Relaxed structures from a DFT study of the etch step (*Si)2(*SiF)Si• + Cl2(g) → (*Si)2(*SiF)SiCl + Cl(g) (the dangling bond taking Cl from Cl2) on Si(100)-(2×1), with one F on each dimer atom

They can include metastable forms and reference structures, such as a clean host or a free molecule. Learned potentials proposed many of the starting structures, and made any amorphous part.

A slab (Cl2F7H16Si56, net moment 1 μB), relaxed in r2SCAN+rVV10 with the first 32 atoms held:
81
Lattice="10.8715 0 0 0 10.8715 0 0 0 27.5" pbc="T T F"
H 0.806 0.806 6.004
H 6.24 0.804 6
H 1.912 1.912 6.004
H 7.35 1.914 6
H 3.523 3.523 6.004
H 8.957 3.522 6
H 4.63 4.63 6.004
H 10.068 4.632 6
H 0.804 6.24 6
H 6.241 6.241 6.004
H 1.914 7.35 6
H 7.348 7.348 6.004
H 3.522 8.957 6
H 8.959 8.959 6.004
H 4.632 10.068 6
H 10.066 10.066 6.004
Si 0 0 6.927
Si 5.436 0 6.927
Si 2.718 2.718 6.927
Si 8.154 2.718 6.927
Si 0 5.436 6.927
Si 5.436 5.436 6.927
Si 2.718 8.154 6.927
Si 8.154 8.154 6.927
Si 4.077 1.359 8.286
Si 9.513 1.359 8.286
Si 1.359 4.077 8.286
Si 6.795 4.077 8.286
Si 4.077 6.795 8.286
Si 9.513 6.795 8.286
Si 1.359 9.513 8.286
Si 6.795 9.513 8.286
Si 8.127 0.039 9.647
Si 5.457 2.703 9.649
Si 10.842 2.736 9.64
Si 2.716 5.449 9.64
Si 8.171 5.413 9.643
Si 0.018 8.136 9.641
Si 5.415 8.165 9.641
Si 2.739 10.845 9.641
Si 1.343 1.347 10.912
Si 4.091 4.081 10.95
Si 6.78 6.775 10.932
Si 9.505 9.521 10.919
Si 1.378 6.796 11.047
Si 6.799 1.387 11.094
Si 9.503 4.073 11.075
Si 4.08 9.502 11.068
Si 2.701 2.705 12.223
Si 8.136 8.149 12.227
Si 5.448 5.432 12.31
Si 10.863 10.867 12.259
Si 0.032 5.421 12.421
Si 8.15 2.753 12.524
Si 2.717 8.145 12.467
Si 5.443 10.864 12.451
Si 9.553 6.923 13.585
Si 9.571 1.298 13.741
Si 3.988 1.392 13.675
Si 1.419 4.002 13.705
Si 6.866 9.45 13.715
Si 1.3 9.565 13.726
Si 6.722 4.158 13.844
Si 4.118 6.728 13.757
Si 2.215 0.496 14.924
Si 0.509 2.211 14.932
Si 4.872 3.155 14.932
Si 10.375 8.64 14.93
Si 8.667 10.352 14.934
Si 3.188 4.912 14.952
Si 5.85 7.76 14.992
Si 7.156 5.815 15.521
F 8.661 5.923 16.068
F 2.624 0.113 16.423
F 0.121 2.609 16.435
F 5.193 2.573 16.389
F 10.762 8.219 16.423
F 5.312 8.387 16.365
F 8.264 10.725 16.439
Cl 2.534 5.414 16.838
Cl 6.143 5.287 17.236

A slab (Cl2F7H16Si56, net moment 1 μB), relaxed in r2SCAN+rVV10 with the first 32 atoms held:
81
Lattice="10.8715 0 0 0 10.8715 0 0 0 27.5" pbc="T T F"
H 0.806 0.806 6.004
H 6.24 0.804 6
H 1.912 1.912 6.004
H 7.35 1.914 6
H 3.523 3.523 6.004
H 8.957 3.522 6
H 4.63 4.63 6.004
H 10.068 4.632 6
H 0.804 6.24 6
H 6.241 6.241 6.004
H 1.914 7.35 6
H 7.348 7.348 6.004
H 3.522 8.957 6
H 8.959 8.959 6.004
H 4.632 10.068 6
H 10.066 10.066 6.004
Si 0 0 6.927
Si 5.436 0 6.927
Si 2.718 2.718 6.927
Si 8.154 2.718 6.927
Si 0 5.436 6.927
Si 5.436 5.436 6.927
Si 2.718 8.154 6.927
Si 8.154 8.154 6.927
Si 4.077 1.359 8.286
Si 9.513 1.359 8.286
Si 1.359 4.077 8.286
Si 6.795 4.077 8.286
Si 4.077 6.795 8.286
Si 9.513 6.795 8.286
Si 1.359 9.513 8.286
Si 6.795 9.513 8.286
Si 8.131 0.023 9.644
Si 5.449 2.706 9.647
Si 10.853 2.736 9.642
Si 8.177 5.415 9.64
Si 2.698 5.455 9.646
Si 0.02 8.135 9.643
Si 5.418 8.172 9.642
Si 2.739 10.846 9.639
Si 1.361 1.353 10.922
Si 4.074 4.083 10.946
Si 6.801 6.794 10.925
Si 9.513 9.515 10.928
Si 6.79 1.365 11.07
Si 9.513 4.077 11.069
Si 1.357 6.795 11.07
Si 4.077 9.509 11.069
Si 10.869 0.005 12.253
Si 2.709 2.712 12.258
Si 5.435 5.452 12.265
Si 8.156 8.155 12.252
Si 5.428 0.005 12.458
Si 8.147 2.727 12.463
Si 10.869 5.438 12.463
Si 2.716 8.151 12.465
Si 9.564 1.309 13.723
Si 4.012 1.415 13.732
Si 1.409 4.018 13.725
Si 6.734 4.145 13.733
Si 4.125 6.741 13.743
Si 9.451 6.851 13.732
Si 6.847 9.459 13.712
Si 1.301 9.572 13.722
Si 2.206 0.504 14.934
Si 0.495 2.219 14.933
Si 4.92 3.231 14.925
Si 3.227 4.912 14.885
Si 7.639 5.952 14.939
Si 5.93 7.671 14.934
Si 10.361 8.669 14.916
Si 8.647 10.374 14.92
F 2.585 0.103 16.439
F 0.105 2.603 16.44
F 5.324 2.837 16.425
F 8.029 5.57 16.447
F 5.571 8.111 16.433
F 10.755 8.303 16.436
F 8.26 10.757 16.427
Cl 2.27 7.176 17.465
Cl 3.774 6.084 18.19

A slab (Cl2F7H16Si56, net moment 1 μB), relaxed in r2SCAN+rVV10 with the first 32 atoms held:
81
Lattice="10.8715 0 0 0 10.8715 0 0 0 27.5" pbc="T T F"
H 0.806 0.806 6.004
H 6.24 0.804 6
H 1.912 1.912 6.004
H 7.35 1.914 6
H 3.523 3.523 6.004
H 8.957 3.522 6
H 4.63 4.63 6.004
H 10.068 4.632 6
H 0.804 6.24 6
H 6.241 6.241 6.004
H 1.914 7.35 6
H 7.348 7.348 6.004
H 3.522 8.957 6
H 8.959 8.959 6.004
H 4.632 10.068 6
H 10.066 10.066 6.004
Si 0 0 6.927
Si 5.436 0 6.927
Si 2.718 2.718 6.927
Si 8.154 2.718 6.927
Si 0 5.436 6.927
Si 5.436 5.436 6.927
Si 2.718 8.154 6.927
Si 8.154 8.154 6.927
Si 4.077 1.359 8.286
Si 9.513 1.359 8.286
Si 1.359 4.077 8.286
Si 6.795 4.077 8.286
Si 4.077 6.795 8.286
Si 9.513 6.795 8.286
Si 1.359 9.513 8.286
Si 6.795 9.513 8.286
Si 8.131 0.015 9.648
Si 5.455 2.7 9.638
Si 10.85 2.747 9.644
Si 8.18 5.414 9.639
Si 2.686 5.459 9.644
Si 0.018 8.132 9.639
Si 5.422 8.176 9.646
Si 2.736 10.852 9.639
Si 1.361 1.368 10.922
Si 4.068 4.075 10.918
Si 6.809 6.782 10.938
Si 9.527 9.505 10.945
Si 6.799 1.367 11.065
Si 9.518 4.095 11.078
Si 1.334 6.792 11.076
Si 4.071 9.506 11.065
Si 5.419 5.438 12.239
Si 0.001 0.021 12.252
Si 2.717 2.721 12.254
Si 8.127 8.18 12.257
Si 5.434 0.002 12.435
Si 2.695 8.149 12.447
Si 8.159 2.735 12.451
Si 10.858 5.448 12.503
Si 9.573 1.329 13.722
Si 4.021 1.405 13.71
Si 6.727 4.143 13.695
Si 4.105 6.733 13.702
Si 6.839 9.469 13.727
Si 1.292 9.574 13.705
Si 1.428 4.013 13.752
Si 9.694 6.584 14.289
Si 2.227 0.482 14.914
Si 0.525 2.195 14.942
Si 4.949 3.203 14.898
Si 3.257 4.915 14.939
Si 5.871 7.689 14.908
Si 8.631 10.412 14.915
Si 7.515 5.947 14.982
Si 10.368 8.751 14.986
Cl 10.614 5.558 15.928
F 2.631 0.08 16.409
F 5.354 2.807 16.394
F 5.465 8.107 16.398
F 8.221 10.81 16.41
F 0.159 2.502 16.469
F 7.595 5.521 16.525
F 10.806 8.648 16.525
Cl 2.979 5.376 16.923
